Relaxed structures from a DFT study of the reaction Si-H* + SiMe3(NMe2) → Si-NMe2* + SiHMe3 (ligand's swap with surface hydrogen) on Si(100)-(2×1), with one H on each dimer atom

They can include metastable forms and reference structures, such as a clean host or a free molecule. Learned potentials proposed many of the starting structures, and made any amorphous part.

A slab (C5H39NSi57), relaxed in r2SCAN+rVV10 with the first 32 atoms held:
102
Lattice="10.8715 0 0 0 10.8715 0 0 0 27.5" pbc="T T F"
H 0.806 0.806 6.005
H 6.239 0.804 6
H 1.912 1.912 6.005
H 7.35 1.914 6
H 3.524 3.524 6.005
H 8.957 3.522 6
H 4.63 4.63 6.005
H 10.068 4.632 6
H 0.804 6.239 6
H 6.242 6.242 6.005
H 7.348 7.348 6.005
H 1.914 7.35 6
H 3.522 8.957 6
H 8.959 8.959 6.005
H 4.632 10.068 6
H 10.066 10.066 6.005
Si 0 0 6.928
Si 5.436 0 6.928
Si 2.718 2.718 6.928
Si 8.154 2.718 6.928
Si 0 5.436 6.928
Si 5.436 5.436 6.928
Si 2.718 8.154 6.928
Si 8.154 8.154 6.928
Si 4.077 1.359 8.287
Si 9.513 1.359 8.287
Si 1.359 4.077 8.287
Si 6.795 4.077 8.287
Si 4.077 6.795 8.287
Si 9.513 6.795 8.287
Si 1.359 9.513 8.287
Si 6.795 9.513 8.287
Si 8.13 0.023 9.645
Si 5.459 2.694 9.643
Si 10.849 2.741 9.644
Si 8.177 5.412 9.641
Si 2.694 5.459 9.645
Si 0.022 8.132 9.644
Si 5.412 8.177 9.644
Si 2.742 10.848 9.642
Si 1.362 1.359 10.915
Si 4.078 4.075 10.917
Si 6.795 6.793 10.914
Si 9.512 9.513 10.92
Si 6.793 1.359 11.086
Si 9.512 4.077 11.083
Si 1.358 6.796 11.084
Si 4.076 9.514 11.084
Si 0.002 0.003 12.231
Si 2.721 2.715 12.233
Si 5.437 5.435 12.231
Si 8.152 8.149 12.231
Si 5.433 0 12.487
Si 8.153 2.719 12.485
Si 10.869 5.437 12.484
Si 2.716 8.157 12.485
Si 9.59 1.285 13.722
Si 3.999 1.434 13.734
Si 1.436 4.002 13.718
Si 6.718 4.155 13.727
Si 4.154 6.72 13.72
Si 9.435 6.871 13.728
Si 6.87 9.433 13.719
Si 1.28 9.592 13.727
Si 0.506 2.218 14.941
Si 4.924 3.232 14.942
Si 3.222 4.933 14.938
Si 7.645 5.943 14.949
Si 5.941 7.646 14.942
Si 10.359 8.666 14.943
Si 8.657 10.368 14.931
Si 2.205 0.51 14.952
H 2.572 0.132 16.349
H 0.137 2.614 16.333
H 5.296 2.87 16.341
H 2.844 5.31 16.333
H 8.021 5.565 16.345
H 5.551 8.016 16.334
H 10.734 8.291 16.341
H 8.259 10.741 16.32
H 5.751 10.774 16.758
H 8.413 2.232 17.044
H 10.161 0.496 17.644
H 7.98 8.564 17.74
C 5.485 10.822 17.818
H 5.028 0.925 18.004
H 6.951 2.298 18.038
H 4.715 10.068 18.001
C 8.016 2.065 18.059
N 8.243 0.706 18.493
C 9.646 0.389 18.613
H 8.507 2.791 18.722
C 7.559 8.742 18.733
H 6.722 8.051 18.866
H 9.789 10.233 18.948
Si 6.958 10.503 18.932
H 10.155 1.054 19.323
H 8.317 8.474 19.472
C 6.398 10.749 20.703
H 6.057 0.903 20.867
H 5.57 10.082 20.959
H 7.211 10.556 21.406

A slab (C5H39NSi57), relaxed in r2SCAN+rVV10 with the first 32 atoms held:
102
Lattice="10.8715 0 0 0 10.8715 0 0 0 27.5" pbc="T T F"
H 0.806 0.806 6.006
H 6.239 0.804 6
H 1.912 1.912 6.006
H 7.35 1.914 6
H 3.524 3.524 6.006
H 8.957 3.522 6
H 4.63 4.63 6.006
H 10.068 4.632 6
H 0.804 6.239 6
H 6.242 6.242 6.006
H 7.348 7.348 6.006
H 1.914 7.35 6
H 3.522 8.957 6
H 8.959 8.959 6.006
H 4.632 10.068 6
H 10.066 10.066 6.006
Si 0 0 6.928
Si 5.436 0 6.928
Si 2.718 2.718 6.928
Si 8.154 2.718 6.928
Si 0 5.436 6.928
Si 5.436 5.436 6.928
Si 2.718 8.154 6.928
Si 8.154 8.154 6.928
Si 4.077 1.359 8.287
Si 9.513 1.359 8.287
Si 1.359 4.077 8.287
Si 6.795 4.077 8.287
Si 4.077 6.795 8.287
Si 9.513 6.795 8.287
Si 1.359 9.513 8.287
Si 6.795 9.513 8.287
Si 8.13 0.024 9.645
Si 5.459 2.694 9.643
Si 10.849 2.742 9.644
Si 8.177 5.413 9.642
Si 2.694 5.459 9.645
Si 0.022 8.132 9.644
Si 5.412 8.178 9.644
Si 2.742 10.849 9.642
Si 1.362 1.36 10.915
Si 4.077 4.075 10.916
Si 6.795 6.794 10.915
Si 9.512 9.513 10.92
Si 6.793 1.359 11.086
Si 9.511 4.078 11.083
Si 1.358 6.797 11.084
Si 4.076 9.515 11.084
Si 0.002 0.003 12.23
Si 2.72 2.716 12.234
Si 5.437 5.435 12.229
Si 8.152 8.152 12.233
Si 5.434 0 12.489
Si 8.153 2.72 12.484
Si 10.869 5.438 12.484
Si 2.716 8.158 12.484
Si 9.589 1.285 13.719
Si 3.998 1.434 13.734
Si 1.435 4.002 13.718
Si 6.718 4.155 13.726
Si 4.153 6.72 13.716
Si 9.434 6.872 13.729
Si 6.871 9.436 13.724
Si 1.28 9.593 13.726
Si 2.203 0.51 14.95
Si 0.504 2.217 14.939
Si 4.923 3.234 14.94
Si 3.221 4.935 14.936
Si 7.645 5.943 14.948
Si 5.939 7.644 14.94
Si 10.36 8.667 14.943
Si 8.661 10.37 14.936
H 2.569 0.134 16.347
H 0.131 2.608 16.332
H 5.293 2.874 16.34
H 2.844 5.313 16.331
H 8.019 5.564 16.344
H 5.545 8.008 16.332
H 10.737 8.291 16.339
H 8.274 10.748 16.328
H 5.741 10.776 16.713
H 8.425 2.253 17.157
H 7.968 8.553 17.719
H 10.13 0.542 17.785
C 5.438 10.786 17.764
H 4.673 10.016 17.896
H 4.959 0.876 17.964
H 6.876 2.247 18.01
C 7.941 2.042 18.124
N 8.164 0.673 18.529
C 9.564 0.374 18.715
C 7.505 8.703 18.698
H 6.673 7.999 18.78
H 8.348 2.757 18.853
Si 6.878 10.453 18.914
H 9.708 10.204 19.004
H 10.021 1.009 19.488
H 8.236 8.427 19.461
C 6.26 10.65 20.673
H 5.885 0.79 20.848
H 5.445 9.955 20.89
H 7.057 10.463 21.397

A slab (C2H29NSi56), relaxed in r2SCAN+rVV10 with the first 32 atoms held:
88
Lattice="10.8715 0 0 0 10.8715 0 0 0 27.5" pbc="T T F"
H 0.806 0.806 6.005
H 6.239 0.804 6
H 1.912 1.912 6.005
H 7.35 1.914 6
H 3.524 3.524 6.005
H 8.957 3.522 6
H 4.63 4.63 6.005
H 10.068 4.632 6
H 0.804 6.239 6
H 6.242 6.242 6.005
H 7.348 7.348 6.005
H 1.914 7.35 6
H 3.522 8.957 6
H 8.959 8.959 6.005
H 4.632 10.068 6
H 10.066 10.066 6.005
Si 0 0 6.928
Si 5.436 0 6.928
Si 2.718 2.718 6.928
Si 8.154 2.718 6.928
Si 0 5.436 6.928
Si 5.436 5.436 6.928
Si 2.718 8.154 6.928
Si 8.154 8.154 6.928
Si 4.077 1.359 8.287
Si 9.513 1.359 8.287
Si 1.359 4.077 8.287
Si 6.795 4.077 8.287
Si 4.077 6.795 8.287
Si 9.513 6.795 8.287
Si 1.359 9.513 8.287
Si 6.795 9.513 8.287
Si 8.13 0.023 9.644
Si 5.46 2.693 9.643
Si 10.848 2.741 9.642
Si 8.175 5.415 9.644
Si 2.695 5.458 9.643
Si 0.023 8.13 9.643
Si 5.414 8.178 9.643
Si 2.741 10.849 9.642
Si 1.357 1.358 10.917
Si 4.078 4.075 10.916
Si 6.799 6.801 10.922
Si 9.511 9.511 10.918
Si 6.793 1.356 11.087
Si 9.509 4.074 11.081
Si 1.359 6.794 11.082
Si 4.08 9.517 11.081
Si 2.718 2.716 12.232
Si 5.438 5.435 12.229
Si 8.153 8.162 12.245
Si 0.001 10.867 12.232
Si 8.153 2.715 12.486
Si 10.869 5.43 12.478
Si 2.723 8.156 12.476
Si 5.44 10.866 12.492
Si 9.591 1.279 13.725
Si 4.001 1.434 13.727
Si 1.431 3.999 13.72
Si 6.717 4.153 13.727
Si 4.156 6.722 13.714
Si 9.441 6.864 13.722
Si 6.887 9.455 13.749
Si 1.29 9.586 13.718
Si 2.21 0.505 14.944
Si 0.509 2.209 14.943
Si 4.912 3.241 14.938
Si 3.214 4.942 14.93
Si 7.647 5.945 14.942
Si 5.943 7.649 14.935
Si 10.385 8.641 14.934
Si 8.704 10.371 14.993
H 8.115 2.003 16.201
H 2.587 0.126 16.339
H 0.129 2.59 16.336
H 5.264 2.894 16.346
H 2.84 5.318 16.326
H 8.022 5.567 16.339
H 5.547 7.999 16.332
H 10.786 8.255 16.322
N 8.43 10.841 16.634
H 6.755 1.217 17.022
C 7.851 1.26 16.957
H 8.558 8.874 17.369
C 8.119 9.837 17.638
H 7.036 9.695 17.758
H 8.232 1.613 17.922
H 8.531 10.136 18.608

A slab (C2H29NSi56), relaxed in r2SCAN+rVV10 with the first 32 atoms held:
88
Lattice="10.8715 0 0 0 10.8715 0 0 0 27.5" pbc="T T F"
H 0.806 0.806 6.005
H 6.239 0.804 6
H 1.912 1.912 6.005
H 7.35 1.914 6
H 3.524 3.524 6.005
H 8.957 3.522 6
H 4.63 4.63 6.005
H 10.068 4.632 6
H 0.804 6.239 6
H 6.242 6.242 6.005
H 7.348 7.348 6.005
H 1.914 7.35 6
H 3.522 8.957 6
H 8.959 8.959 6.005
H 4.632 10.068 6
H 10.066 10.066 6.005
Si 0 0 6.928
Si 5.436 0 6.928
Si 2.718 2.718 6.928
Si 8.154 2.718 6.928
Si 0 5.436 6.928
Si 5.436 5.436 6.928
Si 2.718 8.154 6.928
Si 8.154 8.154 6.928
Si 4.077 1.359 8.287
Si 9.513 1.359 8.287
Si 1.359 4.077 8.287
Si 6.795 4.077 8.287
Si 4.077 6.795 8.287
Si 9.513 6.795 8.287
Si 1.359 9.513 8.287
Si 6.795 9.513 8.287
Si 8.13 0.024 9.644
Si 5.461 2.694 9.644
Si 10.848 2.74 9.644
Si 8.176 5.413 9.642
Si 2.695 5.458 9.643
Si 0.024 8.131 9.643
Si 5.413 8.178 9.642
Si 2.738 10.85 9.644
Si 1.352 1.355 10.922
Si 4.078 4.076 10.917
Si 6.795 6.795 10.916
Si 9.515 9.514 10.918
Si 6.797 1.361 11.087
Si 9.507 4.073 11.081
Si 1.359 6.795 11.082
Si 4.079 9.517 11.08
Si 10.862 0 12.245
Si 2.718 2.715 12.23
Si 5.438 5.436 12.233
Si 8.158 8.152 12.231
Si 5.439 0.001 12.485
Si 8.159 2.714 12.492
Si 10.869 5.43 12.475
Si 2.723 8.157 12.477
Si 4 1.437 13.728
Si 1.431 3.998 13.715
Si 6.719 4.154 13.728
Si 4.155 6.724 13.719
Si 9.439 6.863 13.717
Si 6.876 9.435 13.723
Si 1.29 9.585 13.721
Si 9.57 1.267 13.751
Si 2.209 0.507 14.943
Si 0.505 2.21 14.937
Si 4.911 3.243 14.938
Si 3.211 4.941 14.929
Si 7.648 5.945 14.945
Si 5.944 7.647 14.942
Si 10.386 8.639 14.933
Si 8.655 10.319 14.993
H 6.158 0.092 16.164
H 2.587 0.131 16.34
H 0.154 2.604 16.335
H 5.255 2.894 16.348
H 2.836 5.314 16.326
H 8.028 5.57 16.34
H 5.563 8.029 16.335
H 10.773 8.234 16.319
N 8.175 10.593 16.632
C 6.896 0.336 16.932
H 6.969 1.431 16.993
H 10.122 10.402 17.405
C 9.169 10.87 17.655
H 9.342 1.077 17.781
H 6.515 10.842 17.892
H 8.838 10.468 18.619

A slab (C2H29NSi56), relaxed in r2SCAN+rVV10 with the first 32 atoms held:
88
Lattice="10.8715 0 0 0 10.8715 0 0 0 27.5" pbc="T T F"
H 0.806 0.806 6.006
H 6.239 0.804 6
H 1.912 1.912 6.006
H 7.35 1.914 6
H 3.524 3.524 6.006
H 8.957 3.522 6
H 4.63 4.63 6.006
H 10.068 4.632 6
H 0.804 6.239 6
H 6.242 6.242 6.006
H 7.348 7.348 6.006
H 1.914 7.35 6
H 3.522 8.957 6
H 8.959 8.959 6.006
H 4.632 10.068 6
H 10.066 10.066 6.006
Si 0 0 6.928
Si 5.436 0 6.928
Si 2.718 2.718 6.928
Si 8.154 2.718 6.928
Si 0 5.436 6.928
Si 5.436 5.436 6.928
Si 2.718 8.154 6.928
Si 8.154 8.154 6.928
Si 4.077 1.359 8.287
Si 9.513 1.359 8.287
Si 1.359 4.077 8.287
Si 6.795 4.077 8.287
Si 4.077 6.795 8.287
Si 9.513 6.795 8.287
Si 1.359 9.513 8.287
Si 6.795 9.513 8.287
Si 8.13 0.024 9.645
Si 5.46 2.693 9.644
Si 10.848 2.741 9.643
Si 8.175 5.416 9.644
Si 2.695 5.459 9.643
Si 0.023 8.13 9.643
Si 5.414 8.178 9.644
Si 2.741 10.849 9.643
Si 1.358 1.359 10.917
Si 4.078 4.076 10.917
Si 6.799 6.802 10.922
Si 9.511 9.511 10.918
Si 6.793 1.357 11.087
Si 9.509 4.074 11.081
Si 1.359 6.794 11.083
Si 4.081 9.518 11.081
Si 2.718 2.716 12.233
Si 5.439 5.436 12.229
Si 8.153 8.163 12.245
Si 0.001 10.867 12.231
Si 8.153 2.715 12.486
Si 10.869 5.43 12.477
Si 2.724 8.156 12.475
Si 5.441 10.867 12.492
Si 9.591 1.279 13.724
Si 4.001 1.435 13.728
Si 1.43 3.999 13.72
Si 6.717 4.154 13.727
Si 4.156 6.723 13.715
Si 9.441 6.864 13.721
Si 1.291 9.587 13.717
Si 6.888 9.455 13.75
Si 2.21 0.506 14.944
Si 0.508 2.209 14.943
Si 4.911 3.243 14.938
Si 3.213 4.943 14.929
Si 7.647 5.945 14.942
Si 5.943 7.649 14.936
Si 10.387 8.64 14.934
Si 8.706 10.37 14.994
H 8.072 1.997 16.174
H 2.586 0.126 16.338
H 0.127 2.59 16.336
H 5.263 2.898 16.347
H 2.84 5.319 16.326
H 8.023 5.567 16.339
H 5.549 8 16.334
H 10.791 8.253 16.32
N 8.433 10.848 16.633
C 7.822 1.256 16.938
H 6.727 1.188 16.997
H 8.621 8.899 17.401
C 8.152 9.852 17.653
H 7.073 9.679 17.773
H 8.188 1.63 17.901
H 8.551 10.18 18.619

A slab (C2H29NSi56), relaxed in r2SCAN+rVV10 with the first 32 atoms held:
88
Lattice="10.8715 0 0 0 10.8715 0 0 0 27.5" pbc="T T F"
H 0.806 0.806 6.006
H 6.239 0.804 6
H 1.912 1.912 6.006
H 7.35 1.914 6
H 3.524 3.524 6.006
H 8.957 3.522 6
H 4.63 4.63 6.006
H 10.068 4.632 6
H 0.804 6.239 6
H 6.242 6.242 6.006
H 7.348 7.348 6.006
H 1.914 7.35 6
H 3.522 8.957 6
H 8.959 8.959 6.006
H 4.632 10.068 6
H 10.066 10.066 6.006
Si 0 0 6.928
Si 5.436 0 6.928
Si 2.718 2.718 6.928
Si 8.154 2.718 6.928
Si 0 5.436 6.928
Si 5.436 5.436 6.928
Si 2.718 8.154 6.928
Si 8.154 8.154 6.928
Si 4.077 1.359 8.287
Si 9.513 1.359 8.287
Si 1.359 4.077 8.287
Si 6.795 4.077 8.287
Si 4.077 6.795 8.287
Si 9.513 6.795 8.287
Si 1.359 9.513 8.287
Si 6.795 9.513 8.287
Si 8.13 0.024 9.645
Si 5.46 2.693 9.644
Si 10.848 2.741 9.643
Si 8.176 5.415 9.645
Si 2.695 5.458 9.643
Si 0.023 8.13 9.644
Si 5.414 8.178 9.644
Si 2.741 10.849 9.643
Si 1.358 1.359 10.917
Si 4.078 4.076 10.917
Si 6.799 6.802 10.922
Si 9.512 9.511 10.918
Si 6.793 1.357 11.087
Si 9.509 4.074 11.082
Si 1.359 6.794 11.082
Si 4.081 9.518 11.081
Si 2.719 2.717 12.233
Si 5.439 5.437 12.229
Si 8.154 8.164 12.246
Si 0.001 10.868 12.232
Si 8.153 2.714 12.488
Si 10.869 5.43 12.477
Si 2.725 8.156 12.475
Si 5.441 10.867 12.492
Si 9.59 1.276 13.727
Si 4.001 1.436 13.728
Si 1.429 3.998 13.72
Si 6.717 4.155 13.728
Si 4.156 6.723 13.716
Si 9.441 6.864 13.721
Si 1.292 9.587 13.716
Si 6.887 9.456 13.751
Si 2.21 0.507 14.943
Si 0.507 2.209 14.944
Si 4.911 3.244 14.938
Si 3.212 4.943 14.93
Si 7.648 5.946 14.943
Si 5.944 7.65 14.938
Si 10.39 8.638 14.933
Si 8.708 10.363 14.998
H 7.93 1.953 16.134
H 2.589 0.126 16.337
H 0.129 2.589 16.338
H 5.266 2.901 16.346
H 2.839 5.319 16.327
H 8.024 5.568 16.339
H 5.549 8.002 16.335
H 10.798 8.248 16.317
N 8.427 10.844 16.635
C 7.735 1.216 16.917
H 6.647 1.077 16.986
H 8.73 8.922 17.433
C 8.215 9.852 17.676
H 7.149 9.625 17.817
H 8.083 1.636 17.868
H 8.61 10.22 18.629
